Relaxed surfaces of BiCeHf6Si8O32 (I-42m)

Miller indices refer to the conventional cell with roughly a = 9.4 Å, c = 12.1 Å. A slab's termination, or an adsorbate's site, needn't be the most stable one. Unless it was free, the lattice is the bulk crystal's, which may come from another functional.

A (110) slab (2 Bi, 2 Ce, 12 Hf, 64 O and 16 Si atoms), relaxed in r2SCAN with the first 28 atoms held:
96
Lattice="8.9934 0 0 -0.9005 8.9482 0 0 0 28.0798" pbc="T T F"
O 1.301 1.439 6.607
O 8.386 4.318 6.647
O 5.362 5.928 6.554
O 3.458 8.776 6.646
O 7.622 1.777 7.615
O 1.006 7.762 7.614
Ce 0.064 0.07 7.737
O 5.925 3.291 7.685
Si 7.571 3.424 7.697
O 2.681 6.225 7.685
Si 2.65 7.876 7.697
O 3.67 2.178 7.781
Si 2.04 2.256 7.778
O 1.799 3.87 7.782
Bi 4.12 4.555 7.772
Si 6.074 6.715 7.765
O 7.708 6.666 7.772
O 5.861 8.336 7.772
Hf 5.461 1.073 7.891
Hf 0.521 5.541 7.891
O 1.369 1.513 9.086
O 8.221 4.122 9.059
O 5.396 5.966 9.075
O 3.277 8.593 9.058
O 5.79 1.426 9.904
O 3.78 4.18 9.946
O 0.839 5.904 9.904
O 7.811 8.636 9.972
Hf 1.004 1.11 11.14
O 3.215 1.714 11.127
Si 6.515 2.232 11.135
O 8.147 2.214 11.139
Si 3.011 3.329 11.104
O 1.383 3.37 11.127
O 6.334 3.853 11.144
Hf 8.525 4.452 11.133
Hf 5.053 5.587 11.142
O 7.256 6.185 11.141
Si 1.569 6.706 11.135
O 3.2 6.688 11.144
O 5.427 7.839 11.141
Si 7.056 7.802 11.141
O 1.387 8.328 11.139
Hf 3.576 8.927 11.133
O 5.777 1.419 12.34
O 3.754 4.151 12.292
O 0.834 5.891 12.34
O 7.81 8.635 12.319
O 1.319 1.458 13.21
O 8.263 4.15 13.222
O 5.374 5.942 13.217
O 3.302 8.637 13.222
Hf 5.505 1.112 14.435
O 7.656 1.735 14.439
O 5.938 3.325 14.444
Si 7.559 3.355 14.447
Hf 0.555 5.589 14.435
O 2.713 6.242 14.445
O 0.96 7.791 14.439
Si 2.581 7.857 14.447
O 3.615 2.103 14.478
Si 1.991 2.202 14.481
O 1.73 3.807 14.478
Ce 4.011 4.435 14.501
O 7.671 6.578 14.482
Si 6.049 6.689 14.485
O 5.777 8.292 14.482
Bi 8.052 8.903 14.496
O 8.277 4.163 15.671
O 3.313 8.652 15.671
O 1.316 1.455 15.768
O 5.366 5.934 15.762
O 5.808 1.455 16.507
O 0.865 5.925 16.507
O 3.689 4.079 16.689
O 7.766 8.587 16.696
Hf 4.549 0.061 17.704
Hf -0.395 4.533 17.704
Hf 0.962 1.064 17.775
Si 6.503 2.215 17.834
O 6.375 3.863 17.844
Hf 4.995 5.523 17.78
Si 1.552 6.692 17.835
O 3.205 6.729 17.844
O 8.156 2.263 17.853
O 1.435 8.342 17.853
O 3.156 1.703 18.022
O 1.379 3.31 18.022
Si 3.038 3.36 18.042
O 7.197 6.171 18.001
O 5.419 7.778 18.001
Si 7.074 7.822 18.014
O 5.692 1.312 18.893
O 0.736 5.795 18.894
O 7.921 8.758 19.027
O 3.886 4.297 19.053

A (110) slab with H added as an adsorbate (2 Bi, 2 Ce, 1 H, 12 Hf, 64 O and 16 Si atoms, net moment 1 μB), relaxed in r2SCAN with the first 28 atoms held:
97
Lattice="8.9934 0 0 -0.9005 8.9482 0 0 0 28.0798" pbc="T T F"
O 3.898 4.31 6.554
O 7.934 8.773 6.578
O 5.701 1.323 6.673
O 0.745 5.804 6.673
O 3.171 1.721 7.588
O 1.395 3.327 7.587
Si 3.055 3.377 7.573
O 7.212 6.189 7.605
O 5.436 7.795 7.604
Si 7.092 7.841 7.599
Si 6.512 2.225 7.733
O 8.167 2.275 7.716
O 6.386 3.875 7.725
Si 1.562 6.702 7.733
O 3.216 6.742 7.726
O 1.446 8.353 7.716
Hf 0.973 1.075 7.828
Hf 5.008 5.538 7.825
Hf 4.558 0.071 7.863
Hf -0.385 4.542 7.863
O 3.716 4.108 8.92
O 7.789 8.611 8.913
O 5.815 1.46 9.058
O 0.871 5.932 9.059
O 1.342 1.484 9.846
O 8.272 4.159 9.889
O 5.397 5.967 9.851
O 3.31 8.647 9.889
Hf 5.515 1.119 11.121
O 7.664 1.744 11.127
O 3.635 2.118 11.133
Si 2.013 2.221 11.133
O 5.948 3.332 11.129
Si 7.567 3.361 11.119
O 1.749 3.825 11.129
Ce 4.032 4.456 11.129
Hf 0.563 5.596 11.124
O 2.722 6.247 11.119
O 7.687 6.594 11.132
Si 6.065 6.706 11.139
O 0.969 7.798 11.13
Si 2.587 7.86 11.117
O 5.793 8.309 11.126
Bi 8.071 8.921 11.117
O 8.275 4.156 12.341
O 3.31 8.635 12.346
O 1.338 1.473 12.4
O 5.381 5.961 12.406
O 5.791 1.423 13.208
O 0.857 5.897 13.208
O 7.819 8.65 13.297
O 3.769 4.176 13.359
O 8.168 2.225 14.415
Si 6.544 2.255 14.383
O 6.357 3.868 14.406
Hf -0.448 4.472 14.418
Si 1.575 6.716 14.418
O 1.406 8.339 14.42
Hf 3.579 8.934 14.415
Hf 1.031 1.13 14.469
O 3.242 1.728 14.479
O 1.41 3.384 14.503
Hf 5.058 5.581 14.516
O 7.261 6.202 14.471
O 3.206 6.701 14.457
Si 7.07 7.821 14.484
O 5.437 7.862 14.496
Si 3.045 3.352 14.564
O 5.807 1.448 15.616
O 0.793 5.923 15.621
O 7.85 8.662 15.647
O 3.822 4.158 15.748
O 1.424 1.483 16.52
O 8.252 4.117 16.485
O 3.261 8.66 16.53
O 5.413 5.955 16.569
Hf 5.541 1.183 17.57
Hf 0.523 5.51 17.635
O 2.665 6.197 17.649
O 5.864 8.431 17.696
Si 2.076 2.227 17.844
O 5.961 3.312 17.788
Si 7.59 3.434 17.843
O 1.774 3.819 17.809
O 7.7 6.695 17.82
Si 6.067 6.802 17.815
Si 2.618 7.805 17.762
Ce 0.089 0.081 17.875
O 7.663 1.794 17.947
O 3.692 2.012 17.933
Bi 4.122 4.586 18.007
O 1.014 7.769 18.01
O 8.36 4.345 18.907
O 1.302 1.431 19.019
O 3.536 8.455 18.998
O 5.257 6.305 19.098
H 4.178 7.758 19.302

A (110) slab with H added as an adsorbate (2 Bi, 2 Ce, 1 H, 12 Hf, 64 O and 16 Si atoms, net moment 1 μB), relaxed in r2SCAN with the first 28 atoms held:
97
Lattice="8.9934 0 0 -0.9005 8.9482 0 0 0 28.0798" pbc="T T F"
O 3.898 4.31 6.554
O 7.934 8.773 6.578
O 5.701 1.323 6.673
O 0.745 5.804 6.673
O 3.171 1.721 7.588
O 1.395 3.327 7.587
Si 3.055 3.377 7.573
O 7.212 6.189 7.605
O 5.436 7.795 7.604
Si 7.092 7.841 7.599
Si 6.512 2.225 7.733
O 8.167 2.275 7.716
O 6.386 3.875 7.725
Si 1.562 6.702 7.733
O 3.216 6.742 7.726
O 1.446 8.353 7.716
Hf 0.973 1.075 7.828
Hf 5.008 5.538 7.825
Hf 4.558 0.071 7.863
Hf -0.385 4.542 7.863
O 3.716 4.108 8.92
O 7.789 8.611 8.913
O 5.815 1.46 9.058
O 0.871 5.932 9.059
O 1.342 1.484 9.846
O 8.272 4.159 9.889
O 5.397 5.967 9.851
O 3.31 8.647 9.889
Hf 5.511 1.123 11.135
O 7.666 1.748 11.138
O 3.633 2.124 11.12
Si 2.013 2.229 11.125
O 5.948 3.336 11.129
Si 7.567 3.366 11.122
O 1.745 3.831 11.127
Ce 4.033 4.462 11.109
Hf 0.568 5.606 11.135
O 2.718 6.256 11.136
O 7.691 6.6 11.122
Si 6.07 6.713 11.131
O 0.969 7.805 11.137
Si 2.591 7.872 11.132
O 5.794 8.314 11.124
Bi 8.07 8.927 11.108
O 8.27 4.168 12.347
O 1.337 1.478 12.39
O 5.393 5.966 12.398
O 3.306 8.648 12.362
O 5.784 1.432 13.213
O 0.838 5.914 13.239
O 3.775 4.165 13.306
O 7.823 8.65 13.296
Hf 1.013 1.131 14.439
Si 6.522 2.248 14.409
O 8.154 2.236 14.42
O 6.34 3.869 14.427
Hf 8.537 4.464 14.427
O 3.208 6.707 14.445
O 3.227 1.736 14.48
O 1.4 3.396 14.456
Si 3.032 3.357 14.503
Hf 5.064 5.607 14.477
O 7.275 6.203 14.478
Si 1.575 6.718 14.452
Si 7.073 7.821 14.481
O 5.442 7.854 14.476
O 1.398 8.342 14.468
Hf 3.579 8.935 14.475
O 5.791 1.425 15.626
O 3.787 4.236 15.658
O 0.858 5.887 15.673
O 7.836 8.657 15.654
O 1.31 1.563 16.463
O 8.185 4.138 16.518
O 5.413 5.987 16.559
O 3.314 8.564 16.59
O 3.647 2.226 17.587
Hf 5.497 1.144 17.656
Si 2.039 2.319 17.724
Hf 0.414 5.522 17.677
O 1.737 3.93 17.769
Bi 4.144 4.489 17.837
O 7.712 6.707 17.794
Si 6.079 6.795 17.832
O 5.884 8.412 17.775
Ce 0.127 0.082 17.854
O 5.949 3.275 17.914
Si 7.575 3.407 17.883
O 1.099 7.643 17.916
O 7.703 1.782 17.951
Si 2.7 8.019 18.043
O 3.123 6.552 18.615
O 1.4 1.448 18.927
O 8.328 4.341 18.943
O 4.324 0.159 18.988
O 5.423 6.161 19.143
H 4.142 6.539 19.061

A (110) slab with H added as an adsorbate (2 Bi, 2 Ce, 1 H, 12 Hf, 64 O and 16 Si atoms, net moment 1 μB), relaxed in r2SCAN with the first 28 atoms held:
97
Lattice="8.9934 0 0 -0.9005 8.9482 0 0 0 28.0798" pbc="T T F"
O 1.301 1.439 6.607
O 8.386 4.318 6.647
O 5.362 5.928 6.554
O 3.458 8.776 6.646
O 7.622 1.777 7.615
O 1.006 7.762 7.614
Ce 0.064 0.07 7.737
O 5.925 3.291 7.685
Si 7.571 3.424 7.697
O 2.681 6.225 7.685
Si 2.65 7.876 7.697
O 3.67 2.178 7.781
Si 2.04 2.256 7.778
O 1.799 3.87 7.782
Bi 4.12 4.555 7.772
Si 6.074 6.715 7.765
O 7.708 6.666 7.772
O 5.861 8.336 7.772
Hf 5.461 1.073 7.891
Hf 0.521 5.541 7.891
O 1.369 1.513 9.086
O 8.221 4.122 9.059
O 5.396 5.966 9.075
O 3.277 8.593 9.058
O 5.79 1.426 9.904
O 3.78 4.18 9.946
O 0.839 5.904 9.904
O 7.811 8.636 9.972
O 3.22 1.712 11.123
Si 6.514 2.238 11.131
O 8.143 2.221 11.142
Si 3.007 3.326 11.103
O 1.38 3.372 11.121
O 6.33 3.857 11.147
Hf 8.523 4.45 11.13
Hf 5.053 5.591 11.148
O 7.252 6.186 11.146
Si 1.568 6.704 11.133
O 3.199 6.689 11.149
O 5.423 7.841 11.14
Si 7.057 7.808 11.142
O 1.391 8.325 11.146
Hf 3.571 8.926 11.125
Hf 0.995 1.103 11.157
O 3.748 4.146 12.295
O 0.841 5.879 12.34
O 7.8 8.642 12.306
O 5.778 1.436 12.35
O 1.346 1.496 13.222
O 8.256 4.156 13.234
O 5.355 5.952 13.234
O 3.315 8.649 13.233
Hf 5.524 1.135 14.413
Hf 0.542 5.606 14.415
O 0.985 7.751 14.411
Si 2.583 7.838 14.425
O 7.599 1.783 14.495
O 3.63 2.102 14.504
Si 1.998 2.206 14.514
O 5.914 3.385 14.492
Si 7.537 3.389 14.466
O 1.724 3.815 14.515
Ce 3.996 4.437 14.503
O 2.756 6.233 14.473
O 7.643 6.536 14.499
Si 6.031 6.697 14.507
O 5.703 8.286 14.531
Bi 8.051 8.908 14.503
O 8.273 4.184 15.699
O 3.263 8.642 15.697
O 5.358 5.953 15.81
O 1.395 1.491 15.855
O 0.856 5.932 16.537
O 5.758 1.445 16.622
O 3.71 4.075 16.74
O 7.781 8.556 16.827
Hf 3.571 8.93 17.642
Hf -0.366 4.561 17.706
Hf 0.935 1.04 17.799
Si 6.564 2.275 17.778
O 8.189 2.293 17.819
O 6.389 3.886 17.843
Hf 4.999 5.531 17.796
O 3.193 6.743 17.841
Si 1.541 6.685 17.852
O 1.429 8.339 17.913
O 3.287 1.692 18.125
O 1.417 3.282 18.095
Si 3.077 3.347 18.088
O 7.167 6.193 18.117
O 5.384 7.839 18.105
Si 7.063 7.856 18.125
O 0.749 5.799 18.93
O 5.927 1.412 19.071
O 3.915 4.306 19.1
O 7.803 8.845 19.187
H 6.616 0.976 19.598

A (110) slab with H added as an adsorbate (2 Bi, 2 Ce, 1 H, 12 Hf, 64 O and 16 Si atoms, net moment 1 μB), relaxed in r2SCAN with the first 28 atoms held:
97
Lattice="8.9934 0 0 -0.9005 8.9482 0 0 0 28.0798" pbc="T T F"
O 3.898 4.31 6.554
O 7.934 8.773 6.578
O 5.701 1.323 6.673
O 0.745 5.804 6.673
O 3.171 1.721 7.588
O 1.395 3.327 7.587
Si 3.055 3.377 7.573
O 7.212 6.189 7.605
O 5.436 7.795 7.604
Si 7.092 7.841 7.599
Si 6.512 2.225 7.733
O 8.167 2.275 7.716
O 6.386 3.875 7.725
Si 1.562 6.702 7.733
O 3.216 6.742 7.726
O 1.446 8.353 7.716
Hf 0.973 1.075 7.828
Hf 5.008 5.538 7.825
Hf 4.558 0.071 7.863
Hf -0.385 4.542 7.863
O 3.716 4.108 8.92
O 7.789 8.611 8.913
O 5.815 1.46 9.058
O 0.871 5.932 9.059
O 1.342 1.484 9.846
O 8.272 4.159 9.889
O 5.397 5.967 9.851
O 3.31 8.647 9.889
Hf 5.514 1.123 11.132
O 7.667 1.745 11.137
O 3.636 2.122 11.124
Si 2.016 2.229 11.125
O 5.95 3.332 11.13
Si 7.57 3.364 11.125
O 1.748 3.83 11.124
Ce 4.034 4.46 11.12
Hf 0.565 5.599 11.133
O 2.72 6.254 11.13
O 7.688 6.598 11.128
Si 6.066 6.707 11.136
O 0.968 7.803 11.137
Si 2.589 7.869 11.125
O 5.795 8.31 11.128
Bi 8.069 8.921 11.101
O 8.276 4.159 12.349
O 3.309 8.651 12.349
O 1.343 1.485 12.397
O 5.387 5.956 12.4
O 5.788 1.434 13.223
O 0.848 5.902 13.223
O 3.766 4.163 13.331
O 7.824 8.652 13.278
Hf 1.032 1.141 14.434
Si 6.537 2.245 14.421
O 8.169 2.225 14.426
O 6.354 3.863 14.431
Hf 8.536 4.468 14.444
Si 1.579 6.729 14.421
O 3.208 6.709 14.431
Si 7.066 7.813 14.45
O 1.396 8.351 14.426
Hf 3.591 8.941 14.444
O 3.228 1.74 14.513
O 1.408 3.386 14.512
Hf 5.049 5.582 14.5
O 7.269 6.2 14.469
O 5.441 7.853 14.469
Si 3.046 3.368 14.555
O 5.826 1.416 15.644
O 0.826 5.939 15.645
O 7.834 8.662 15.617
O 3.812 4.215 15.713
O 8.237 4.127 16.508
O 3.282 8.609 16.509
O 1.343 1.488 16.553
O 5.405 5.976 16.557
Hf 5.487 1.125 17.653
O 3.694 2.144 17.723
Si 2.11 2.333 17.706
O 1.765 3.89 17.724
Hf 0.57 5.571 17.654
O 7.75 6.711 17.737
O 5.901 8.383 17.737
Ce 0.03 0.032 17.781
Si 6.109 6.755 17.823
O 5.997 3.274 17.907
Si 7.623 3.444 17.891
O 2.658 6.294 17.907
Si 2.664 7.929 17.891
O 7.77 1.8 18.026
Bi 4.193 4.636 18.015
O 1.014 7.909 18.026
O 8.423 4.379 18.927
O 3.511 8.82 18.928
O 1.454 1.603 19.066
O 5.495 6.076 19.108
H 1.763 1.875 19.931

A (110) slab with H added as an adsorbate (2 Bi, 2 Ce, 1 H, 12 Hf, 64 O and 16 Si atoms, net moment 1 μB), relaxed in r2SCAN with the first 28 atoms held:
97
Lattice="8.9934 0 0 -0.9005 8.9482 0 0 0 28.0798" pbc="T T F"
O 1.301 1.439 6.607
O 8.386 4.318 6.647
O 5.362 5.928 6.554
O 3.458 8.776 6.646
O 7.622 1.777 7.615
O 1.006 7.762 7.614
Ce 0.064 0.07 7.737
O 5.925 3.291 7.685
Si 7.571 3.424 7.697
O 2.681 6.225 7.685
Si 2.65 7.876 7.697
O 3.67 2.178 7.781
Si 2.04 2.256 7.778
O 1.799 3.87 7.782
Bi 4.12 4.555 7.772
Si 6.074 6.715 7.765
O 7.708 6.666 7.772
O 5.861 8.336 7.772
Hf 5.461 1.073 7.891
Hf 0.521 5.541 7.891
O 1.369 1.513 9.086
O 8.221 4.122 9.059
O 5.396 5.966 9.075
O 3.277 8.593 9.058
O 5.79 1.426 9.904
O 3.78 4.18 9.946
O 0.839 5.904 9.904
O 7.811 8.636 9.972
Hf 0.998 1.103 11.138
O 3.213 1.711 11.122
Si 6.515 2.233 11.133
O 8.145 2.212 11.143
Si 3.007 3.324 11.097
O 1.381 3.368 11.123
O 6.335 3.854 11.143
Hf 8.523 4.453 11.134
Hf 5.056 5.589 11.137
O 7.258 6.186 11.134
Si 1.571 6.706 11.133
O 3.202 6.688 11.144
O 5.429 7.84 11.137
Si 7.06 7.805 11.149
O 1.387 8.326 11.142
Hf 3.577 8.926 11.136
O 5.769 1.426 12.339
O 3.752 4.145 12.284
O 0.84 5.887 12.34
O 7.801 8.619 12.341
O 1.32 1.454 13.206
O 8.25 4.175 13.226
O 5.377 5.936 13.211
O 3.323 8.628 13.231
Hf 5.523 1.112 14.426
O 7.633 1.759 14.38
Si 2.014 2.225 14.424
Si 7.547 3.362 14.44
O 1.734 3.822 14.441
Hf 0.559 5.606 14.425
O 0.989 7.769 14.404
Si 2.594 7.845 14.45
O 3.631 2.104 14.45
O 5.927 3.36 14.496
Ce 4.017 4.44 14.477
O 2.751 6.231 14.481
O 7.651 6.526 14.52
Si 6.039 6.676 14.493
O 5.733 8.266 14.502
Bi 8.031 8.881 14.504
O 8.303 4.118 15.687
O 3.284 8.661 15.696
O 1.393 1.549 15.789
O 5.34 5.931 15.77
O 5.872 1.386 16.525
O 0.822 5.953 16.528
O 3.694 4.085 16.705
O 7.788 8.66 17.255
Hf 4.567 0.027 17.713
Hf 1.089 1.206 17.663
Hf -0.431 4.521 17.691
Si 6.547 2.157 17.849
O 6.38 3.793 17.829
Hf 4.97 5.491 17.765
Si 1.496 6.727 17.848
O 3.144 6.73 17.845
O 3.2 1.734 18.04
O 8.214 2.247 17.96
O 7.125 6.063 17.98
O 1.401 8.392 17.951
O 1.414 3.36 18.053
Si 3.073 3.388 18.063
O 5.355 7.688 18.107
Si 6.995 7.68 18.263
O 5.744 1.249 18.912
O 0.635 5.874 18.921
O 3.904 4.304 19.094
O 7.529 8.035 19.77
H 8.198 7.406 20.072

A (110) slab with H added as an adsorbate (2 Bi, 2 Ce, 1 H, 12 Hf, 64 O and 16 Si atoms, net moment 1 μB), relaxed in r2SCAN with the first 28 atoms held:
97
Lattice="8.9934 0 0 -0.9005 8.9482 0 0 0 28.0798" pbc="T T F"
O 3.898 4.31 6.554
O 7.934 8.773 6.578
O 5.701 1.323 6.673
O 0.745 5.804 6.673
O 3.171 1.721 7.588
O 1.395 3.327 7.587
Si 3.055 3.377 7.573
O 7.212 6.189 7.605
O 5.436 7.795 7.604
Si 7.092 7.841 7.599
Si 6.512 2.225 7.733
O 8.167 2.275 7.716
O 6.386 3.875 7.725
Si 1.562 6.702 7.733
O 3.216 6.742 7.726
O 1.446 8.353 7.716
Hf 0.973 1.075 7.828
Hf 5.008 5.538 7.825
Hf 4.558 0.071 7.863
Hf -0.385 4.542 7.863
O 3.716 4.108 8.92
O 7.789 8.611 8.913
O 5.815 1.46 9.058
O 0.871 5.932 9.059
O 1.342 1.484 9.846
O 8.272 4.159 9.889
O 5.397 5.967 9.851
O 3.31 8.647 9.889
Hf 5.514 1.121 11.131
O 7.664 1.746 11.133
O 3.634 2.123 11.13
Si 2.013 2.225 11.129
O 5.946 3.334 11.126
Si 7.566 3.364 11.122
O 1.748 3.828 11.132
Ce 4.032 4.458 11.122
Hf 0.563 5.599 11.129
O 2.724 6.251 11.129
O 7.689 6.597 11.124
Si 6.068 6.708 11.135
O 0.97 7.8 11.13
Si 2.59 7.866 11.123
O 5.793 8.31 11.128
Bi 8.072 8.924 11.111
O 8.267 4.163 12.346
O 3.311 8.646 12.346
O 1.337 1.474 12.394
O 5.396 5.958 12.405
O 5.787 1.436 13.218
O 0.844 5.906 13.215
O 7.826 8.638 13.288
O 3.785 4.177 13.353
Si 6.532 2.246 14.42
O 8.162 2.232 14.405
O 6.344 3.866 14.447
Hf 8.543 4.461 14.433
Si 1.587 6.725 14.411
O 3.217 6.702 14.425
O 1.402 8.343 14.424
Hf 3.59 8.945 14.437
Hf 1.019 1.13 14.452
O 3.239 1.739 14.489
O 1.407 3.391 14.475
Si 3.037 3.356 14.542
Hf 5.064 5.6 14.493
O 7.268 6.202 14.499
O 5.445 7.846 14.482
Si 7.077 7.824 14.482
O 5.817 1.409 15.637
O 0.855 5.91 15.633
O 7.826 8.692 15.639
O 3.783 4.205 15.73
O 1.365 1.527 16.492
O 8.273 4.096 16.49
O 3.281 8.61 16.497
O 5.37 5.971 16.602
Hf 5.479 1.099 17.65
Hf 0.574 5.581 17.631
O 7.792 6.712 17.625
Si 6.184 6.769 17.748
O 3.664 2.162 17.752
Si 2.043 2.263 17.792
O 5.955 3.294 17.816
Si 7.583 3.433 17.84
O 1.757 3.864 17.802
O 5.88 8.353 17.802
Ce 0.099 0.114 17.872
Bi 4.066 4.488 17.903
O 2.696 6.268 17.878
Si 2.659 7.902 17.865
O 7.673 1.793 17.995
O 1.015 7.813 17.965
O 8.277 4.431 18.905
O 3.495 8.79 18.91
O 1.343 1.466 18.998
O 5.815 6.043 19.188
H 6.563 5.488 19.476

A (110) slab (2 Bi, 2 Ce, 12 Hf, 64 O and 16 Si atoms), relaxed in r2SCAN with the first 28 atoms held:
96
Lattice="8.9934 0 0 -0.9005 8.9482 0 0 0 28.0798" pbc="T T F"
O 3.898 4.31 6.554
O 7.934 8.773 6.578
O 5.701 1.323 6.673
O 0.745 5.804 6.673
O 3.171 1.721 7.588
O 1.395 3.327 7.587
Si 3.055 3.377 7.573
O 7.212 6.189 7.605
O 5.436 7.795 7.604
Si 7.092 7.841 7.599
Si 6.512 2.225 7.733
O 8.167 2.275 7.716
O 6.386 3.875 7.725
Si 1.562 6.702 7.733
O 3.216 6.742 7.726
O 1.446 8.353 7.716
Hf 0.973 1.075 7.828
Hf 5.008 5.538 7.825
Hf 4.558 0.071 7.863
Hf -0.385 4.542 7.863
O 3.716 4.108 8.92
O 7.789 8.611 8.913
O 5.815 1.46 9.058
O 0.871 5.932 9.059
O 1.342 1.484 9.846
O 8.272 4.159 9.889
O 5.397 5.967 9.851
O 3.31 8.647 9.889
Hf 5.515 1.123 11.133
O 7.665 1.746 11.135
O 3.634 2.122 11.129
Si 2.012 2.225 11.131
O 5.947 3.334 11.129
Si 7.567 3.365 11.123
O 1.748 3.828 11.129
Ce 4.032 4.457 11.113
Hf 0.565 5.6 11.133
O 2.722 6.251 11.128
O 7.691 6.598 11.126
Si 6.071 6.712 11.129
O 0.97 7.801 11.136
Si 2.59 7.866 11.123
O 5.795 8.313 11.126
Bi 8.074 8.927 11.116
O 8.27 4.161 12.347
O 3.312 8.645 12.347
O 1.337 1.478 12.399
O 5.392 5.961 12.393
O 5.789 1.433 13.223
O 0.847 5.902 13.223
O 3.773 4.17 13.334
O 7.827 8.653 13.301
Si 6.528 2.243 14.429
O 8.159 2.226 14.434
O 6.345 3.864 14.435
Hf 8.537 4.464 14.436
Si 1.579 6.719 14.428
O 3.211 6.699 14.433
O 1.399 8.34 14.434
Hf 3.588 8.939 14.436
Hf 1.021 1.128 14.465
O 3.233 1.734 14.484
O 1.403 3.39 14.484
Si 3.032 3.351 14.526
Hf 5.07 5.604 14.465
O 7.272 6.203 14.469
Si 7.076 7.823 14.484
O 5.445 7.855 14.468
O 5.797 1.417 15.646
O 0.832 5.908 15.646
O 3.803 4.203 15.696
O 7.834 8.66 15.661
O 1.379 1.525 16.507
O 8.228 4.122 16.504
O 5.405 5.977 16.522
O 3.278 8.598 16.504
Hf 5.469 1.082 17.663
Hf 0.53 5.551 17.664
O 3.682 2.189 17.804
Si 2.052 2.269 17.81
O 1.81 3.883 17.805
Bi 4.134 4.57 17.847
Si 6.087 6.73 17.823
O 7.72 6.68 17.815
O 5.872 8.35 17.816
Ce 0.076 0.085 17.886
O 5.933 3.3 17.88
Si 7.578 3.434 17.869
O 2.69 6.233 17.88
Si 2.658 7.884 17.868
O 7.628 1.787 17.955
O 1.014 7.769 17.952
O 8.394 4.331 18.916
O 3.468 8.785 18.915
O 1.32 1.459 18.992
O 5.383 5.951 19.045
